Relaxed surfaces of TlAg31S16 (Imm2)

Miller indices refer to the conventional cell with roughly a = 9.7 Å, b = 14.8 Å, c = 13.9 Å. A slab's termination, or an adsorbate's site, needn't be the most stable one. Unless it was free, the lattice is the bulk crystal's, which may come from another functional.

A (001) slab (62 Ag, 32 S and 2 Tl atoms), relaxed in r2SCAN with the first 39 atoms held:
96
Lattice="9.6484 0 0 0 14.7454 0 0 0 28.1305" pbc="T T F"
Ag 0 0 11.441
Ag 4.824 0 11.751
Ag 2.231 5.514 12.324
Ag 7.418 5.514 12.324
Ag 2.231 9.231 12.324
Ag 7.418 9.231 12.324
Ag 2.443 1.85 12.423
Ag 7.205 1.85 12.423
Ag 2.443 12.895 12.423
Ag 7.205 12.895 12.423
Ag 0 7.373 12.497
Ag 0 3.6 13.085
Ag 0 11.145 13.085
Ag 4.824 3.653 13.374
Ag 4.824 11.093 13.374
S 2.39 3.725 13.96
S 7.259 3.725 13.96
S 2.39 11.02 13.96
S 7.259 11.02 13.96
S 0 0 14.17
S 4.824 7.373 14.214
S 4.824 0 14.337
S 0 7.373 14.937
Ag 2.483 7.373 15.022
Ag 7.166 7.373 15.022
Ag 2.362 0 15.155
Ag 7.286 0 15.155
Ag 0 1.941 15.615
Ag 0 12.805 15.615
Ag 4.824 5.581 15.826
Ag 4.824 9.164 15.826
Ag 4.824 1.826 15.939
Ag 4.824 12.919 15.939
Ag 0 5.442 16.348
Ag 0 9.304 16.348
Ag 2.391 3.587 16.699
Ag 7.257 3.587 16.699
Ag 2.391 11.158 16.699
Ag 7.257 11.158 16.699
S 4.824 7.373 7.216
S 0 0 7.259
S 0 7.373 7.281
S 4.824 0 7.431
Ag 2.393 0 8.037
Ag 7.256 0 8.037
Ag 2.423 7.373 8.037
Ag 7.225 7.373 8.037
Ag 4.824 5.512 8.7
Ag 4.824 9.234 8.7
Ag 0 1.758 8.858
Ag 0 5.605 8.903
Ag 0 9.14 8.903
Ag 0 12.988 8.858
Ag 4.824 1.804 8.989
Ag 4.824 12.941 8.989
Ag 2.415 3.673 9.862
Ag 7.233 3.673 9.862
Ag 2.415 11.073 9.862
Ag 7.233 11.073 9.862
S 0 3.646 10.319
S 0 11.099 10.319
S 4.824 3.781 10.358
S 4.824 10.964 10.358
S 1.893 7.373 10.817
S 7.756 7.373 10.817
S 2.444 0 10.877
S 7.205 0 10.877
Tl 4.824 7.373 11.157
S 4.824 3.763 17.395
S 4.824 10.982 17.395
S 0 3.386 17.536
S 0 11.36 17.536
S 2.432 0 17.909
S 7.217 0 17.909
S 2.408 7.373 17.994
S 7.241 7.373 17.994
Ag 4.824 0 18.269
Ag 4.824 7.373 18.395
Ag 0 7.373 18.655
Ag 2.515 1.955 19.309
Ag 7.134 1.955 19.309
Ag 2.515 12.79 19.309
Ag 7.134 12.79 19.309
Ag 2.385 5.465 19.433
Ag 7.263 5.465 19.433
Ag 2.385 9.28 19.433
Ag 7.263 9.28 19.433
Tl 0 0 19.97
Ag 4.824 3.741 20.199
Ag 4.824 11.005 20.199
Ag 0 3.693 20.366
Ag 0 11.053 20.366
S 2.416 3.658 20.981
S 7.232 3.658 20.981
S 2.416 11.088 20.981
S 7.232 11.088 20.981

A (100) slab (93 Ag, 48 S and 3 Tl atoms), relaxed in r2SCAN with the first 72 atoms held:
144
Lattice="13.941 0 0 0 14.7454 0 0 0 28.9347" pbc="T T F"
S 1.865 0 11.525
Ag 3.403 1.859 11.874
Ag 3.403 12.887 11.874
S 8.91 0 12.045
Ag 10.472 1.85 12.024
S 5.039 3.647 12.033
Ag 7.777 3.785 12.034
Ag 6.234 7.373 12.006
Ag 13.071 7.373 11.985
Ag 7.777 10.96 12.034
S 5.039 11.098 12.033
Ag 10.472 12.895 12.024
Ag 6.1 0 12.126
Ag 13.204 0 12.105
Ag 0.807 3.587 12.076
S 12.009 3.725 12.078
Ag 3.502 5.523 12.086
S 1.94 7.373 12.066
Ag 3.502 9.223 12.086
S 12.009 11.02 12.078
Ag 0.807 11.158 12.076
Ag 10.373 5.514 12.237
Ag 10.373 9.231 12.237
S 8.835 7.373 12.586
Tl 2.248 0 14.467
S 5.293 0 14.467
Ag 9.49 0 14.467
S 12.219 0 14.467
Ag 6.905 1.792 14.467
Ag 13.664 1.941 14.467
S 1.677 3.385 14.467
S 8.473 3.602 14.467
Ag 11.134 3.6 14.467
Ag 4.452 3.72 14.467
Ag 0.456 5.442 14.467
Ag 7.018 5.547 14.467
Ag 2.829 7.373 14.467
S 5.415 7.373 14.467
Ag 10.546 7.373 14.467
S 12.986 7.373 14.467
Ag 7.018 9.199 14.467
Ag 0.456 9.304 14.467
Ag 4.452 11.025 14.467
S 8.473 11.143 14.467
Ag 11.134 11.145 14.467
S 1.677 11.36 14.467
Ag 13.664 12.805 14.467
Ag 6.905 12.954 14.467
S 8.835 7.373 16.349
Ag 10.373 5.514 16.698
Ag 10.373 9.231 16.698
Ag 6.1 0 16.809
Ag 13.204 0 16.83
Ag 3.502 5.523 16.848
Ag 3.502 9.223 16.848
S 8.91 0 16.89
Ag 10.472 1.85 16.91
Ag 0.807 3.587 16.859
S 5.039 3.647 16.902
S 12.009 3.725 16.857
Ag 7.777 3.785 16.9
S 1.94 7.373 16.869
Ag 6.234 7.373 16.929
Ag 13.071 7.373 16.95
Ag 7.777 10.96 16.9
S 12.009 11.02 16.857
S 5.039 11.098 16.902
Ag 0.807 11.158 16.859
Ag 10.472 12.895 16.91
Ag 3.403 1.859 17.061
Ag 3.403 12.887 17.061
S 1.865 0 17.41
S 1.751 0.072 6.786
S 4.889 3.543 6.971
S 4.761 11.218 7.04
Ag 3.543 1.611 7.051
S 2.337 7.538 7.056
Ag 3.579 5.501 7.325
Ag 3.381 13.142 7.271
Ag 4.647 8.908 7.91
Ag 6.973 3.488 8.064
Ag 0.164 7.35 8.103
Ag 6.893 11.259 8.074
Ag 1.141 1.77 8.519
Ag 1.989 9.521 8.476
S 12.463 0.111 8.881
Ag 1.107 13.727 8.992
Tl 9.263 7.426 9.448
Ag 4.317 3.561 9.496
Ag 3.661 0.134 9.578
Ag 2.518 6.838 9.647
Ag 4.325 11.338 9.557
S 1.504 3.796 9.742
S 8.766 3.95 9.691
S 5.236 7.258 9.732
S 12.198 7.291 9.651
S 8.68 10.738 9.68
S 0.949 11.312 9.666
S 6.134 14.74 9.664
Ag 10.318 0.013 9.93
Ag 13.578 5.285 9.908
Ag 6.882 5.524 9.853
Ag 6.713 9.211 9.906
Ag 13.26 9.49 9.868
Ag 7.79 1.719 10.014
Ag 7.808 13.019 10.014
Ag 12.572 12.714 10.143
Ag 12.719 2.14 10.227
Ag 12.718 2.14 18.708
Ag 12.571 12.714 18.793
Ag 7.789 1.719 18.921
Ag 7.81 13.019 18.92
Ag 10.317 0.013 19.005
Ag 13.578 5.286 19.027
Ag 6.714 9.211 19.029
Ag 6.881 5.525 19.082
Ag 13.259 9.491 19.066
S 1.504 3.796 19.193
S 8.765 3.95 19.244
S 5.236 7.259 19.203
Ag 2.517 6.838 19.288
S 12.198 7.292 19.284
S 8.681 10.738 19.254
S 0.948 11.313 19.269
S 6.135 14.739 19.27
Ag 3.662 0.135 19.357
Ag 4.316 3.562 19.438
Ag 4.327 11.339 19.378
Tl 9.263 7.425 19.486
Ag 1.108 13.729 19.939
S 12.462 0.111 20.054
Ag 1.139 1.771 20.417
Ag 1.989 9.522 20.459
Ag 0.164 7.351 20.832
Ag 6.972 3.488 20.87
Ag 6.894 11.259 20.86
Ag 4.646 8.909 21.024
Ag 3.578 5.501 21.609
Ag 3.38 13.141 21.662
Ag 3.541 1.611 21.885
S 2.337 7.539 21.878
S 4.761 11.218 21.894
S 4.888 3.543 21.963
S 1.75 0.071 22.147

A (001) slab (62 Ag, 32 S and 2 Tl atoms), relaxed in r2SCAN with the first 40 atoms held:
96
Lattice="9.6484 0 0 0 14.7454 0 0 0 28.7236" pbc="T T F"
Ag 2.483 7.373 11.435
Ag 7.166 7.373 11.435
Ag 2.362 0 11.569
Ag 7.286 0 11.569
Ag 0 1.941 12.029
Ag 0 12.805 12.029
Ag 4.824 5.581 12.24
Ag 4.824 9.164 12.24
Ag 4.824 1.826 12.353
Ag 4.824 12.919 12.353
Ag 0 5.442 12.762
Ag 0 9.304 12.762
Ag 2.391 3.587 13.112
Ag 7.257 3.587 13.112
Ag 2.391 11.158 13.112
Ag 7.257 11.158 13.112
S 4.824 3.771 13.808
S 4.824 10.975 13.808
S 0 3.385 13.982
S 0 11.36 13.982
S 2.943 0 14.17
S 6.706 0 14.17
S 2.402 7.373 14.245
S 7.247 7.373 14.245
Tl 0 0 14.553
Ag 4.824 7.373 14.825
Ag 0 7.373 15.135
Ag 2.594 1.859 15.708
Ag 7.055 1.859 15.708
Ag 2.594 12.887 15.708
Ag 7.055 12.887 15.708
Ag 2.381 5.523 15.807
Ag 7.267 5.523 15.807
Ag 2.381 9.223 15.807
Ag 7.267 9.223 15.807
Ag 4.824 0 15.881
Ag 4.824 3.773 16.469
Ag 4.824 10.973 16.469
Ag 0 3.72 16.758
Ag 0 11.025 16.758
S 2.421 0 7.245
S 7.227 0 7.245
S 2.354 7.373 7.466
S 7.294 7.373 7.466
Ag 0 7.373 7.711
Ag 0 0 7.782
Ag 4.824 0 7.973
Ag 2.427 1.748 8.862
Ag 7.221 1.748 8.862
Ag 2.427 12.997 8.862
Ag 7.221 12.997 8.862
Ag 2.409 5.582 8.983
Ag 7.24 5.582 8.983
Ag 2.409 9.164 8.983
Ag 7.24 9.164 8.983
Ag 4.824 3.735 9.919
Ag 0 4.319 9.87
Ag 0 10.427 9.87
Ag 4.824 11.01 9.919
S 2.381 3.611 10.376
S 7.268 3.611 10.376
S 2.381 11.134 10.376
S 7.268 11.134 10.376
S 0 0 10.625
S 4.824 7.373 10.645
S 4.824 0 10.772
S 0 7.373 11.326
S 2.439 3.653 17.356
S 7.209 3.653 17.356
S 2.439 11.092 17.356
S 7.209 11.092 17.356
S 4.824 7.373 17.621
S 0 0 17.893
S 0 7.373 17.928
Ag 2.437 0 17.991
Ag 7.211 0 17.991
Ag 2.433 7.373 18.216
Ag 7.216 7.373 18.216
S 4.824 0 18.54
Ag 4.824 5.429 19.033
Ag 4.824 9.316 19.033
Ag 0 1.896 19.341
Ag 0 12.849 19.341
Ag 0 5.463 19.357
Ag 0 9.283 19.357
Ag 4.824 2.076 19.689
Ag 4.824 12.669 19.689
Ag 2.406 3.802 20.141
Ag 7.242 3.802 20.141
Ag 2.406 10.944 20.141
Ag 7.242 10.944 20.141
S 0 3.68 20.928
S 0 11.065 20.928
S 4.824 4.065 20.994
S 4.824 10.68 20.994
Tl 4.824 7.373 21.46

A (013) slab (93 Ag, 48 S and 3 Tl atoms), relaxed in r2SCAN with the first 66 atoms held:
144
Lattice="9.6484 0 0 4.8242 23.1905 0 0 0 28.7079" pbc="T T F"
S 7.214 16.028 11.422
S 12.083 16.028 11.422
Ag 9.648 10.28 11.567
Ag 7.267 21.807 11.632
Ag 12.029 21.807 11.632
S 1.881 4.376 11.731
S 7.767 4.376 11.731
Ag 2.433 8.116 11.8
Ag 7.215 8.116 11.8
Ag 4.824 9.99 12.023
Tl 4.824 4.261 12.096
S 9.648 8.081 12.518
Ag 2.231 2.141 12.639
Ag 7.418 2.141 12.639
S 4.824 7.661 12.569
Ag 9.648 13.697 12.644
S 4.824 19.518 12.742
Ag 9.648 0.087 12.789
S 9.648 19.468 12.901
Ag 4.824 0.05 13.08
Ag 4.824 13.673 13.184
Ag 9.648 3.862 13.362
Ag 4.824 17.233 13.537
Ag 7.187 19.222 13.681
Ag 12.11 19.222 13.681
S 7.214 23.134 13.661
S 12.083 23.134 13.661
Ag 2.231 5.687 13.756
Ag 7.418 5.687 13.756
Ag 9.648 17.244 13.88
S 2.422 11.385 14.018
S 7.226 11.385 14.018
Ag 7.215 15.336 14.075
Ag 12.081 15.336 14.075
Ag 9.648 11.211 14.571
S 9.648 14.952 14.684
Ag 4.824 20.934 14.703
Ag 4.824 11.118 14.866
S 4.824 3.346 15
Ag 2.443 9.151 14.952
Ag 7.205 9.151 14.952
S 4.824 15.267 14.966
Ag 9.648 20.728 14.978
Ag 9.648 7.283 15.057
Ag 4.824 7.147 15.316
S 9.648 3.128 15.69
Ag 2.483 3.103 15.77
Ag 7.166 3.103 15.77
S 2.39 6.901 15.854
S 7.259 6.901 15.854
Ag 4.824 1.153 15.999
Ag 7.205 12.68 16.064
Ag 12.092 12.68 16.064
S 7.767 18.44 16.163
S 11.53 18.44 16.163
Ag 7.215 22.179 16.232
Ag 12.081 22.179 16.232
Ag 9.648 0.863 16.455
Tl 4.824 18.325 16.528
S 4.824 21.725 17.001
S 9.648 22.145 16.95
Ag 4.824 4.57 17.076
Ag 7.418 16.205 17.071
Ag 11.879 16.205 17.071
S 9.648 10.391 17.174
Ag 9.648 14.151 17.221
Tl 9.656 12.331 6.37
S 12.111 13.641 7.314
S 7.208 13.679 7.295
Ag 4.836 13.576 7.465
S 9.615 5.4 8.062
S 4.829 5.513 8.18
Ag 2.591 11.542 8.447
Ag 7.081 11.587 8.443
Ag 11.093 7.27 8.504
Ag 8.245 7.351 8.493
Ag 9.673 10.011 8.769
Ag 4.904 3.218 8.877
Ag 4.84 9.53 8.975
S 2.453 9.289 9.281
S 7.227 9.346 9.296
Ag 9.68 3.309 9.397
Ag 2.693 4.904 9.416
Ag 7.025 5.002 9.403
Ag 7.241 14.718 9.426
Ag 12.072 14.696 9.439
Ag 8.832 22.371 9.375
S 7.303 20.474 9.537
S 12.124 20.511 9.583
Ag 7.47 1.222 9.82
Ag 2.546 1.665 9.771
S 0.21 0.98 10.096
S 5.046 1.204 10.096
Ag 4.875 20.687 10.233
Ag 4.823 6.811 10.262
Ag 9.805 19.962 10.392
S 9.653 12.476 10.53
Ag 12.202 18.318 10.614
Ag 7.365 18.337 10.7
Ag 9.643 6.195 10.815
Ag 4.825 15.75 10.845
Ag 9.655 16.257 11.04
S 4.827 12.281 11.139
Ag 7.299 12.326 11.433
Ag 12.002 12.322 11.436
Ag 9.647 4.685 17.538
S 4.826 10.269 17.48
Ag 4.815 14.199 17.541
Ag 2.383 10.188 17.857
Ag 7.27 10.181 17.854
Ag 9.662 17.894 17.966
S 7.244 14.005 18.066
S 12.043 13.998 18.065
Ag 7.564 19.947 18.084
Ag 4.822 7.993 18.248
Ag 9.646 8.207 18.173
Ag 11.853 19.814 18.171
S 2.379 2.339 18.489
S 7.208 2.328 18.47
Ag 2.388 6.097 18.674
Ag 7.249 6.089 18.67
Ag 4.793 2.149 18.862
Ag 9.609 2.106 19.043
S 4.817 5.794 19.149
Ag 2.292 0.068 19.175
Ag 9.665 11.705 19.193
Ag 7.155 0.078 19.25
S 9.642 6.183 19.401
Ag 4.857 11.647 19.44
S 4.65 17.08 19.485
Ag 9.622 21.325 19.658
Ag 4.727 21.676 19.767
Ag 11.877 17.163 19.915
Ag 7.196 16.522 19.953
Ag 5.812 19.063 20.122
S 12.021 21.064 20.235
S 7.175 21.091 20.277
S 9.483 17.429 20.393
Ag 4.801 14.972 20.573
Ag 9.673 15.067 20.676
Ag 7.257 13.143 20.805
Ag 12.113 13.074 20.777
S 9.689 12.769 21.315
S 4.864 12.8 21.52

A (101) slab (62 Ag, 32 S and 2 Tl atoms), relaxed in r2SCAN with the first 43 atoms held:
96
Lattice="11.2347 0 0 1.558 11.1261 0 0 0 30.2673" pbc="T T F"
S 7.582 6.594 11.729
S 4.488 3.903 11.837
S 1.661 1.445 12.165
Ag 9.097 0.604 12.512
Ag 1.86 8.925 12.512
Ag 9.751 5.909 12.551
Ag 7.204 8.838 12.551
Ag 6.663 3.343 12.743
Ag 4.234 6.135 12.743
Ag 3.803 0.749 12.968
Ag 1.269 3.663 12.968
S 8.87 2.777 13.574
S 3.98 8.399 13.574
S 11.911 5.873 13.663
S 7.468 10.982 13.663
Tl 10.044 8.736 13.987
Ag 7.178 6.243 14.232
Ag 0.647 0.563 14.255
Ag 4.009 3.486 14.318
Ag 10.477 4.358 15.134
Ag 5.769 9.772 15.134
Ag 7.412 1.606 15.242
Ag 2.619 7.118 15.242
S 11.934 10.379 15.72
S 2.425 2.109 15.787
S 5.613 4.882 15.79
S 8.543 7.43 16.19
Ag 10.2 1.474 16.638
Ag 2.875 9.897 16.638
Ag 4.618 1.564 16.659
Ag 2.189 4.356 16.659
Ag 7.806 4.369 16.702
Ag 5.409 7.124 16.702
Ag 10.867 6.988 16.777
Ag 8.427 9.793 16.777
S 9.985 3.687 17.53
S 5.036 9.377 17.53
S 6.779 0.958 17.578
S 1.889 6.58 17.578
Ag 1.745 1.518 18.109
Ag 11.429 9.94 18.105
Ag 5.064 4.404 18.28
Ag 8.796 7.65 18.71
Ag 11.134 9.594 7.549
S 0.159 0.158 7.676
S 2.7 2.771 7.722
S 6.368 5.773 7.837
S 9.365 8.018 7.861
Ag 4.038 4.888 8.155
Ag 4.965 2.249 8.421
Ag 9.305 1.017 8.61
Ag 11.464 6.993 8.749
Ag 2.439 9.147 8.689
Ag 8.417 10.16 8.713
Ag 2.784 0.376 8.757
Ag 11.56 2.724 8.777
Ag 8.592 5.342 8.765
Ag 6.283 7.967 8.801
S 7.058 1.523 9.3
S 2.656 6.794 9.309
S 10.551 4.564 10.027
S 5.859 10.025 9.992
Ag 2.737 3.016 10.23
Ag 6.056 4.952 10.16
Ag 0.271 0.262 10.405
Ag 9.344 8.064 10.494
Ag 8.66 3.047 10.578
Ag 4.184 8.315 10.786
Ag 6.293 0.411 11.308
Ag 1.45 6.136 11.313
S 11.199 9.742 11.29
Ag 8.237 2.47 18.959
Ag 11.484 5.105 19.036
Ag 3.534 7.784 18.984
Ag 5.143 0.9 19.47
Ag 5.992 9.181 19.844
S 1.207 0.703 20.277
S 10.701 9.147 20.26
S 4.722 3.379 20.44
Ag 7.154 4.666 20.444
Ag 2.364 3.925 20.604
Ag 9.154 0.443 20.728
Ag 1.88 9.487 20.708
S 7.41 7.135 20.786
Ag 11.084 2.609 20.858
Ag 4.626 5.833 20.861
Ag 9.609 6.185 21.039
Ag 8.452 9.851 21.039
Ag 3.249 0.299 21.363
S 8.594 2.805 21.45
Ag 1.985 6.736 21.468
S 3.932 8.153 21.516
S 11.589 5.012 21.653
Ag 6.708 1.423 21.975
S 6.737 10.794 22.541
Tl 6.268 7.995 23.394
